Relaxed structures from a DFT study of atomic F adsorbed on Mo(110)

They can include metastable forms and reference structures, such as a clean host or a free molecule. Learned potentials proposed many of the starting structures, and made any amorphous part.

A slab (FMo64), relaxed in rev-vdW-DF2 with the first 32 atoms held:
65
Lattice="10.9074 0 0 -3.6358 10.2836 0 0 0 22.5" pbc="T T F"
Mo 0 0 6
Mo 2.727 0 6
Mo 5.454 0 6
Mo 8.181 0 6
Mo -0.909 2.571 6
Mo 1.818 2.571 6
Mo 4.545 2.571 6
Mo 7.272 2.571 6
Mo -1.818 5.142 6
Mo 0.909 5.142 6
Mo 3.636 5.142 6
Mo 6.363 5.142 6
Mo -2.727 7.713 6
Mo 0 7.713 6
Mo 2.727 7.713 6
Mo 5.454 7.713 6
Mo 0.909 1.285 8.226
Mo 3.636 1.285 8.226
Mo 6.363 1.285 8.226
Mo 9.089 1.285 8.226
Mo 0 3.856 8.226
Mo 2.727 3.856 8.226
Mo 5.454 3.856 8.226
Mo 8.181 3.856 8.226
Mo -0.909 6.427 8.226
Mo 1.818 6.427 8.226
Mo 4.545 6.427 8.226
Mo 7.272 6.427 8.226
Mo -1.818 8.998 8.226
Mo 0.909 8.998 8.226
Mo 3.636 8.998 8.226
Mo 6.363 8.998 8.226
Mo 5.448 7.716 10.444
Mo 5.451 0.002 10.466
Mo 8.18 -0.001 10.462
Mo 1.816 2.572 10.456
Mo 4.549 2.572 10.465
Mo 7.278 2.563 10.46
Mo 9.998 2.567 10.458
Mo -1.815 5.14 10.484
Mo 0.913 5.143 10.458
Mo 3.637 5.145 10.459
Mo 6.371 5.142 10.477
Mo -2.724 7.705 10.477
Mo 0.01 7.709 10.46
Mo 2.728 7.713 10.462
Mo -0.908 10.28 10.464
Mo 7.269 10.281 10.459
Mo 0.914 1.277 12.601
Mo 3.643 1.281 12.599
Mo 6.365 1.284 12.604
Mo 9.075 1.323 12.602
Mo 0.069 3.808 12.598
Mo 5.432 3.845 12.585
Mo 8.233 3.811 12.629
Mo 2.736 3.855 12.601
Mo -0.849 6.393 12.629
Mo 1.778 6.429 12.602
Mo 4.566 6.416 12.601
Mo 7.182 6.491 12.625
Mo -1.815 9.023 12.585
Mo 0.911 8.996 12.604
Mo 3.64 8.995 12.585
Mo 6.38 8.982 12.601
F 8.45 5.594 14.092

A slab (FMo64), relaxed in rev-vdW-DF2 with the first 32 atoms held:
65
Lattice="10.9074 0 0 -3.6358 10.2836 0 0 0 22.5" pbc="T T F"
Mo 0 0 6
Mo 2.727 0 6
Mo 5.454 0 6
Mo 8.181 0 6
Mo -0.909 2.571 6
Mo 1.818 2.571 6
Mo 4.545 2.571 6
Mo 7.272 2.571 6
Mo -1.818 5.142 6
Mo 0.909 5.142 6
Mo 3.636 5.142 6
Mo 6.363 5.142 6
Mo -2.727 7.713 6
Mo 0 7.713 6
Mo 2.727 7.713 6
Mo 5.454 7.713 6
Mo 0.909 1.285 8.226
Mo 3.636 1.285 8.226
Mo 6.363 1.285 8.226
Mo 9.089 1.285 8.226
Mo 0 3.856 8.226
Mo 2.727 3.856 8.226
Mo 5.454 3.856 8.226
Mo 8.181 3.856 8.226
Mo -0.909 6.427 8.226
Mo 1.818 6.427 8.226
Mo 4.545 6.427 8.226
Mo 7.272 6.427 8.226
Mo -1.818 8.998 8.226
Mo 0.909 8.998 8.226
Mo 3.636 8.998 8.226
Mo 6.363 8.998 8.226
Mo 1.814 2.574 10.448
Mo 0.913 5.139 10.448
Mo -0.908 2.568 10.459
Mo 4.544 2.57 10.471
Mo 7.271 2.571 10.464
Mo -1.817 5.143 10.471
Mo 3.635 5.145 10.459
Mo 6.364 5.142 10.464
Mo -0.003 7.722 10.481
Mo 2.723 7.718 10.457
Mo 5.452 7.717 10.464
Mo 8.174 7.718 10.466
Mo -3.632 10.278 10.456
Mo -0.906 10.274 10.481
Mo 1.825 10.279 10.465
Mo 4.546 10.279 10.464
Mo 0.909 1.291 12.595
Mo 6.383 1.284 12.604
Mo 9.085 1.284 12.59
Mo 3.642 1.351 12.561
Mo 0.009 3.841 12.597
Mo 8.165 3.85 12.602
Mo 2.717 3.872 12.597
Mo 5.469 3.862 12.602
Mo -0.914 6.36 12.561
Mo 1.82 6.419 12.595
Mo 4.55 6.428 12.591
Mo 7.25 6.429 12.604
Mo 3.59 9.01 12.604
Mo 6.408 8.986 12.604
Mo 0.958 8.935 12.664
Mo -1.868 9.062 12.664
F -0.458 8.982 14.262

A slab (FMo64), relaxed in rev-vdW-DF2 with the first 32 atoms held:
65
Lattice="10.9074 0 0 -3.6358 10.2836 0 0 0 22.5" pbc="T T F"
Mo 0 0 6
Mo 2.727 0 6
Mo 5.454 0 6
Mo 8.181 0 6
Mo -0.909 2.571 6
Mo 1.818 2.571 6
Mo 4.545 2.571 6
Mo 7.272 2.571 6
Mo -1.818 5.142 6
Mo 0.909 5.142 6
Mo 3.636 5.142 6
Mo 6.363 5.142 6
Mo -2.727 7.713 6
Mo 0 7.713 6
Mo 2.727 7.713 6
Mo 5.454 7.713 6
Mo 0.909 1.285 8.226
Mo 3.636 1.285 8.226
Mo 6.363 1.285 8.226
Mo 9.089 1.285 8.226
Mo 0 3.856 8.226
Mo 2.727 3.856 8.226
Mo 5.454 3.856 8.226
Mo 8.181 3.856 8.226
Mo -0.909 6.427 8.226
Mo 1.818 6.427 8.226
Mo 4.545 6.427 8.226
Mo 7.272 6.427 8.226
Mo -1.818 8.998 8.226
Mo 0.909 8.998 8.226
Mo 3.636 8.998 8.226
Mo 6.363 8.998 8.226
Mo 0.002 0.002 10.448
Mo 5.453 7.712 10.448
Mo 2.732 -0.001 10.463
Mo 5.458 -0.001 10.46
Mo -0.911 2.575 10.463
Mo 1.818 2.571 10.467
Mo 4.548 2.569 10.464
Mo 7.274 2.568 10.461
Mo -1.82 5.146 10.461
Mo 0.906 5.144 10.464
Mo 3.636 5.143 10.467
Mo 6.366 5.138 10.463
Mo -0.004 7.714 10.461
Mo 2.722 7.714 10.463
Mo 8.153 7.733 10.478
Mo 4.573 10.264 10.479
Mo 0.924 1.306 12.579
Mo 3.65 1.283 12.601
Mo 6.352 1.294 12.598
Mo 9.107 1.295 12.574
Mo 5.462 3.846 12.602
Mo -0.007 3.869 12.602
Mo 2.727 3.857 12.597
Mo 8.181 3.857 12.595
Mo -0.898 6.42 12.597
Mo 1.805 6.431 12.602
Mo 4.531 6.408 12.579
Mo 7.255 6.422 12.574
Mo -1.817 9.017 12.574
Mo 0.91 8.998 12.595
Mo 3.634 8.981 12.574
Mo 6.364 8.998 12.847
F 6.35 9.007 14.751
